Relaxed structures from a DFT study of Ta on Ga's site in InGaZnO4 (P2/m)

They can include metastable forms and reference structures, such as a clean host or a free molecule. Learned potentials proposed many of the starting structures, and made any amorphous part.

A periodic cell (Ga23In24O96TaZn24, charge +2), relaxed in HSE06:
168
Lattice="-9.4983 3.2922 -8.6329 -2.0037 -9.8765 8.6329 -7.7547 6.5843 8.6329" pbc="T T T"
O -11.457 4.905 -5.447
O -8.634 3.299 -5.325
In -7.64 1.66 -4.328
In -10.495 -0.015 -4.238
In -10.495 3.308 -4.245
O -6.63 0.005 -3.332
O -12.397 3.309 -3.262
O -9.542 -1.663 -3.178
O -9.544 1.649 -3.165
Zn -6.775 0.024 -1.362
Zn -12.439 -0.011 -1.269
Ga -3.781 1.726 -1.276
Zn -12.441 3.298 -1.277
Zn -6.699 3.308 -1.338
Zn -12.439 6.585 -1.332
Ga -15.301 8.227 -1.253
Ga -9.554 -1.651 -1.226
Ga -9.556 1.65 -1.217
Ga -9.551 4.942 -1.236
O -4.702 0.007 -1.116
O -10.461 -3.296 -1.03
O -10.451 -0.003 -1.037
O -10.459 3.298 -1.024
O -7.7 -1.644 -0.948
O -13.465 1.647 -0.92
O -7.709 1.663 -0.925
O -13.461 4.949 -0.903
O -9.539 -4.945 0.928
O -9.519 -1.652 0.925
O -3.742 -1.646 0.858
O -9.531 1.638 0.935
O -3.804 1.61 0.882
O -15.308 4.948 0.936
O -15.308 8.234 0.919
O -12.55 -3.321 1.042
O -6.758 -3.288 1.007
O -1.079 -0.053 0.99
O -12.537 -0.015 1.028
O -6.754 -0.006 1.011
O -6.779 3.288 1.039
O -9.535 4.94 0.953
O -12.546 3.288 1.061
O -12.547 6.594 1.076
Ga -7.697 -4.936 1.244
Ga -13.453 -1.663 1.242
Ga -13.457 1.632 1.223
Ga -7.686 1.647 1.245
Ga -13.46 4.945 1.22
Zn -10.567 -6.585 1.324
Zn -10.56 -3.297 1.317
Ga -7.683 -1.646 1.26
Zn -10.555 -0.01 1.327
Zn -10.556 3.291 1.302
Zn -16.321 6.594 1.33
Zn -4.825 -3.321 1.432
Ga -1.929 -1.647 1.447
Zn -4.823 0.029 1.431
O -7.692 -4.915 3.184
O -13.45 -1.658 3.184
O -7.683 -1.643 3.193
O -13.467 1.612 3.169
O -7.686 1.631 3.187
O -13.457 4.938 3.18
O -7.666 4.934 3.171
O -13.477 8.27 3.167
O -10.605 -3.29 3.303
O -1.973 -1.646 3.292
O -10.608 0 3.312
O -16.353 3.291 3.315
O -10.61 3.3 3.307
O -4.836 3.269 3.307
O -16.381 6.591 3.319
O -10.611 6.575 3.308
O -4.837 -3.265 3.361
O -4.836 -0.028 3.36
In -12.533 3.251 4.207
In -9.572 4.937 4.215
In -12.535 6.629 4.199
In -6.758 -6.564 4.308
In -9.63 -4.931 4.302
In -12.503 -3.296 4.3
In -6.76 -3.286 4.348
In -15.375 -1.652 4.308
In -9.631 -1.647 4.316
In -12.507 -0.019 4.314
In -6.758 -0.001 4.347
In -15.387 1.636 4.314
In -9.626 1.64 4.301
In -3.871 1.646 4.347
In -6.735 3.284 4.302
In -15.385 4.939 4.307
In -3.875 -4.94 4.352
In -3.891 -1.647 4.45
O -8.659 -6.577 5.308
O -2.896 -6.594 5.322
O -14.393 -3.292 5.321
O -8.662 -3.29 5.324
O -14.402 -0.004 5.318
O -8.663 0.003 5.324
O -14.378 3.292 5.307
O -8.655 3.298 5.289
O -5.817 -8.241 5.427
O -5.806 -4.935 5.449
O -2.9 -3.31 5.373
O -11.556 -1.655 5.441
O -17.308 1.646 5.442
O -11.567 1.66 5.433
O -11.6 4.938 5.432
O -11.551 -4.924 5.453
O -5.823 -1.642 5.479
O -5.802 1.646 5.454
Zn -2.933 -6.577 7.31
Zn -8.698 -3.286 7.313
Zn -14.451 -0.012 7.301
Zn -8.691 -0.012 7.313
Zn -8.635 3.224 7.265
Zn -14.528 3.271 7.275
Ta -11.558 4.938 7.348
Zn -8.637 6.646 7.267
Ga -5.806 -4.92 7.398
Ga -11.554 -1.666 7.383
Ga -5.818 -1.643 7.43
Ga -17.309 1.647 7.386
Ga -11.535 1.565 7.361
Ga -5.803 1.642 7.4
O -12.456 3.284 7.522
O -9.724 4.934 7.465
O -6.725 -6.564 7.581
O -12.471 -3.298 7.612
O -6.724 -3.291 7.597
O -18.212 0 7.588
O -12.471 -0.025 7.584
O -6.723 0.009 7.602
O -6.711 3.29 7.592
O -3.96 -8.237 7.683
O -3.967 -4.955 7.712
O -9.715 -4.933 7.715
O -15.466 -1.653 7.711
O -9.718 -1.642 7.709
O -15.47 1.634 7.698
O -9.711 1.651 7.69
O -11.562 1.68 9.52
O -5.797 -4.946 9.563
O -11.548 -1.635 9.571
O -5.806 -1.644 9.556
O -8.835 3.343 9.631
O -8.793 -3.281 9.673
O -14.541 0.01 9.664
O -8.81 0.024 9.68
Ga -15.464 -1.633 9.846
Ga -3.963 -8.25 9.884
Ga -9.689 -4.935 9.851
Zn -12.565 -3.286 9.929
Ga -9.706 -1.639 9.875
Ga -9.717 1.663 9.889
Zn -6.812 -6.588 9.955
Zn -6.818 -3.297 9.956
Zn -12.567 0.003 9.957
Zn -6.824 0.006 9.959
O -9.703 -1.643 11.821
O -9.714 1.676 11.826
O -6.851 -3.299 11.942
O -12.607 0.016 11.945
In -8.744 -3.29 12.937
In -11.63 -1.641 12.93
In -8.758 -0.001 12.939
O -10.662 -3.305 13.924
O -7.806 -4.945 14.071

A periodic cell (Ga23In24O96TaZn24, charge +2), relaxed in DD-r2SCAN (24.7% exact exchange):
168
Lattice="-9.4467 3.2725 -8.5453 -1.9887 -9.8174 8.5453 -7.7065 6.545 8.5453" pbc="T T T"
O -11.393 4.874 -5.402
O -8.588 3.279 -5.282
In -7.598 1.65 -4.292
In -10.436 -0.015 -4.2
In -10.437 3.288 -4.207
O -6.592 0.005 -3.303
O -12.326 3.29 -3.23
O -9.488 -1.654 -3.149
O -9.489 1.639 -3.137
Zn -12.366 -0.013 -1.254
Zn -6.733 0.026 -1.347
Ga -3.764 1.716 -1.264
Zn -12.368 3.277 -1.261
Zn -6.66 3.289 -1.324
Zn -12.366 6.546 -1.317
Ga -9.5 -1.642 -1.215
Ga -9.503 1.64 -1.206
Ga -9.497 4.912 -1.224
Ga -15.215 8.177 -1.241
O -4.68 0.011 -1.105
O -10.401 -3.276 -1.023
O -10.39 -0.004 -1.031
O -10.398 3.278 -1.017
O -7.656 -1.635 -0.945
O -13.39 1.636 -0.921
O -7.667 1.654 -0.922
O -13.385 4.919 -0.902
O -3.72 -1.636 0.848
O -9.483 -4.916 0.913
O -9.463 -1.642 0.909
O -9.475 1.627 0.92
O -3.781 1.601 0.867
O -15.219 4.918 0.921
O -9.478 4.909 0.939
O -15.219 8.184 0.905
O -12.477 -3.301 1.021
O -6.718 -3.268 0.986
O -1.073 -0.054 0.968
O -12.464 -0.016 1.007
O -6.715 -0.005 0.99
O -12.475 3.267 1.041
O -6.74 3.268 1.019
O -12.476 6.555 1.056
Ga -7.651 -4.907 1.218
Ga -13.374 -1.654 1.217
Ga -7.636 -1.636 1.232
Ga -13.378 1.62 1.199
Ga -7.64 1.637 1.219
Ga -13.381 4.915 1.196
Zn -10.508 -6.545 1.295
Zn -10.501 -3.277 1.289
Zn -10.495 -0.01 1.299
Zn -10.497 3.27 1.273
Zn -16.229 6.553 1.301
Zn -4.799 -3.302 1.404
Ga -1.915 -1.637 1.42
Zn -4.796 0.03 1.403
O -7.646 -4.885 3.141
O -13.371 -1.648 3.142
O -7.637 -1.633 3.15
O -13.389 1.599 3.127
O -7.639 1.621 3.145
O -13.38 4.908 3.136
O -7.618 4.904 3.129
O -13.399 8.222 3.124
O -10.543 -3.27 3.258
O -4.807 -3.245 3.319
O -1.96 -1.637 3.252
O -10.546 -0.001 3.268
O -4.806 -0.029 3.318
O -4.807 3.249 3.264
O -16.257 3.27 3.271
O -10.546 3.278 3.261
O -10.547 6.537 3.261
O -16.287 6.551 3.274
In -12.461 6.589 4.145
In -12.429 -3.278 4.249
In -9.569 1.63 4.25
In -12.458 3.23 4.153
In -9.517 4.908 4.162
In -6.717 -6.525 4.258
In -9.574 -4.902 4.25
In -3.852 -4.911 4.302
In -6.72 -3.266 4.297
In -15.285 -1.643 4.257
In -9.574 -1.638 4.265
In -12.433 -0.02 4.265
In -6.717 -0.001 4.297
In -15.296 1.626 4.265
In -3.847 1.635 4.298
In -6.695 3.264 4.253
In -15.294 4.909 4.256
In -3.866 -1.638 4.403
O -8.608 -6.538 5.25
O -14.292 3.272 5.249
O -8.604 3.279 5.232
O -2.877 -6.556 5.264
O -14.307 -3.272 5.264
O -8.611 -3.271 5.266
O -2.88 -3.292 5.317
O -14.318 -0.004 5.262
O -8.612 0.003 5.267
O -5.783 -8.193 5.367
O -11.482 -4.894 5.394
O -5.771 -4.906 5.39
O -11.488 -1.646 5.382
O -5.791 -1.633 5.42
O -17.207 1.636 5.384
O -5.768 1.636 5.395
O -11.499 1.651 5.374
O -11.531 4.909 5.36
Zn -2.912 -6.54 7.237
Zn -8.644 -3.266 7.239
Zn -14.364 -0.013 7.229
Zn -8.637 -0.012 7.24
Zn -8.581 3.207 7.195
Zn -14.437 3.25 7.204
Zn -8.583 6.603 7.196
Ga -5.772 -4.89 7.322
Ga -11.486 -1.657 7.307
Ga -17.208 1.636 7.31
Ga -11.469 1.555 7.286
Ga -5.768 1.632 7.324
Ta -11.491 4.908 7.269
Ga -5.785 -1.633 7.353
O -12.385 3.26 7.445
O -9.663 4.904 7.387
O -6.684 -6.524 7.501
O -12.396 -3.279 7.533
O -6.683 -3.271 7.517
O -18.104 -0.001 7.508
O -12.397 -0.026 7.504
O -6.682 0.009 7.522
O -6.669 3.271 7.513
O -3.937 -8.189 7.597
O -9.658 -4.903 7.628
O -3.943 -4.927 7.625
O -15.376 -1.644 7.626
O -9.661 -1.632 7.623
O -15.38 1.623 7.613
O -9.655 1.642 7.605
O -11.491 1.67 9.417
O -5.759 -4.916 9.46
O -11.476 -1.626 9.468
O -5.767 -1.635 9.454
O -8.781 3.323 9.521
O -8.739 -3.261 9.565
O -14.453 0.009 9.556
O -8.756 0.023 9.572
Ga -9.626 -4.906 9.739
Ga -15.37 -1.623 9.734
Ga -3.935 -8.201 9.77
Zn -6.77 -6.549 9.84
Zn -12.491 -3.267 9.813
Zn -6.777 -3.278 9.841
Ga -9.644 -1.629 9.762
Zn -12.493 0.002 9.841
Zn -6.783 0.005 9.843
Ga -9.655 1.653 9.775
O -9.642 -1.634 11.692
O -9.653 1.667 11.696
O -6.807 -3.28 11.811
O -12.529 0.016 11.814
In -8.689 -3.271 12.801
In -11.558 -1.632 12.792
In -8.702 -0.001 12.8
O -10.597 -3.286 13.78
O -7.757 -4.915 13.925

A periodic cell (Ga23In24O96TaZn24, charge +2), relaxed in r2SCAN:
168
Lattice="-9.5138 3.2959 -8.5977 -2.0024 -9.8877 8.5977 -7.7605 6.5918 8.5977" pbc="T T T"
O -11.474 4.908 -5.439
O -8.649 3.302 -5.321
In -7.651 1.661 -4.318
In -10.509 -0.015 -4.226
In -10.51 3.312 -4.232
O -6.639 0.004 -3.317
O -9.554 -1.667 -3.165
O -9.555 1.65 -3.152
O -12.413 3.315 -3.241
Zn -6.778 0.024 -1.351
Zn -12.453 -0.013 -1.258
Ga -3.791 1.727 -1.268
Zn -12.456 3.301 -1.264
Zn -6.707 3.312 -1.329
Zn -12.454 6.593 -1.322
Ga -9.568 -1.654 -1.219
Ga -9.569 1.651 -1.21
Ga -9.565 4.948 -1.227
Ga -15.325 8.236 -1.244
O -4.716 0.009 -1.117
O -10.48 -3.299 -1.021
O -10.469 -0.004 -1.032
O -10.476 3.301 -1.018
O -7.708 -1.646 -0.946
O -13.482 1.647 -0.924
O -7.715 1.664 -0.926
O -13.478 4.956 -0.907
O -9.552 -4.952 0.916
O -9.531 -1.654 0.914
O -3.75 -1.648 0.856
O -9.543 1.639 0.923
O -3.813 1.609 0.868
O -9.547 4.945 0.94
O -15.33 4.954 0.923
O -15.329 8.243 0.907
O -12.56 -3.326 1.023
O -6.756 -3.292 0.984
O -1.077 -0.057 0.964
O -12.546 -0.016 1.008
O -6.752 -0.006 0.987
O -12.558 3.291 1.042
O -6.781 3.292 1.019
O -12.558 6.602 1.057
Ga -7.702 -4.942 1.221
Ga -13.467 -1.666 1.222
Ga -7.687 -1.648 1.235
Ga -13.471 1.632 1.204
Ga -7.691 1.649 1.223
Ga -13.475 4.951 1.199
Zn -10.583 -6.593 1.3
Zn -10.574 -3.301 1.293
Zn -10.568 -0.011 1.304
Zn -10.569 3.293 1.277
Zn -16.345 6.601 1.306
Zn -4.83 -3.322 1.414
Ga -1.931 -1.649 1.428
Zn -4.827 0.027 1.413
O -13.484 1.61 3.143
O -7.673 4.939 3.146
O -13.494 8.282 3.14
O -7.699 -4.92 3.157
O -13.466 -1.659 3.159
O -7.69 -1.645 3.166
O -7.693 1.632 3.161
O -13.476 4.943 3.151
O -10.617 -3.293 3.271
O -4.84 -3.267 3.337
O -1.974 -1.648 3.272
O -10.62 -0.001 3.281
O -4.839 -0.03 3.337
O -16.371 3.294 3.284
O -10.619 3.301 3.272
O -4.841 3.272 3.278
O -16.402 6.598 3.287
O -10.62 6.585 3.272
In -12.545 3.254 4.178
In -9.587 4.943 4.191
In -12.548 6.635 4.17
In -6.764 -6.571 4.284
In -9.641 -4.937 4.276
In -3.878 -4.946 4.329
In -12.517 -3.301 4.274
In -6.767 -3.29 4.325
In -15.393 -1.654 4.284
In -9.641 -1.65 4.29
In -12.521 -0.02 4.292
In -6.765 -0.001 4.324
In -15.404 1.638 4.292
In -9.636 1.642 4.275
In -3.874 1.647 4.325
In -6.743 3.287 4.28
In -15.402 4.944 4.283
In -3.892 -1.649 4.433
O -8.669 -6.584 5.289
O -2.897 -6.602 5.304
O -14.408 -3.295 5.303
O -8.672 -3.294 5.305
O -14.419 -0.004 5.302
O -8.673 0.003 5.306
O -14.392 3.295 5.288
O -8.666 3.302 5.272
O -5.823 -8.252 5.402
O -11.562 -4.928 5.43
O -5.811 -4.941 5.427
O -2.9 -3.317 5.358
O -11.568 -1.658 5.418
O -17.328 1.648 5.42
O -5.809 1.648 5.432
O -11.578 1.663 5.409
O -11.612 4.944 5.389
O -5.832 -1.645 5.458
Zn -8.647 3.231 7.244
Zn -8.648 6.649 7.247
Zn -2.932 -6.586 7.284
Zn -8.705 -3.29 7.287
Zn -14.466 -0.013 7.277
Zn -8.698 -0.012 7.287
Ga -11.551 1.568 7.334
Zn -14.537 3.275 7.251
Ta -11.574 4.943 7.311
Ga -5.814 -4.926 7.372
Ga -11.568 -1.668 7.356
Ga -5.827 -1.645 7.402
Ga -17.331 1.648 7.359
Ga -5.812 1.644 7.374
O -9.734 4.939 7.427
O -12.475 3.287 7.486
O -3.961 -8.246 7.649
O -6.736 -6.572 7.553
O -12.489 -3.302 7.584
O -6.735 -3.296 7.569
O -18.238 0 7.56
O -12.489 -0.024 7.554
O -6.735 0.009 7.574
O -6.725 3.295 7.565
O -3.968 -4.963 7.676
O -9.722 -4.939 7.676
O -15.482 -1.656 7.673
O -9.725 -1.644 7.673
O -15.485 1.636 7.662
O -9.72 1.652 7.657
O -5.803 -4.952 9.517
O -11.56 -1.636 9.522
O -5.811 -1.647 9.511
O -11.577 1.685 9.471
O -8.795 -3.285 9.618
O -14.549 0.009 9.607
O -8.813 0.024 9.627
O -8.839 3.35 9.569
Ga -3.962 -8.261 9.824
Ga -9.693 -4.941 9.797
Ga -15.477 -1.634 9.79
Ga -9.711 -1.641 9.818
Ga -9.723 1.666 9.829
Zn -6.817 -6.597 9.898
Zn -12.578 -3.29 9.87
Zn -6.825 -3.302 9.899
Zn -12.58 0.004 9.899
Zn -6.831 0.005 9.9
O -9.71 -1.646 11.761
O -9.721 1.68 11.763
O -6.855 -3.303 11.878
O -12.616 0.017 11.879
In -8.751 -3.294 12.881
In -11.639 -1.644 12.871
In -8.763 -0.001 12.877
O -10.672 -3.31 13.873
O -7.811 -4.951 14.014
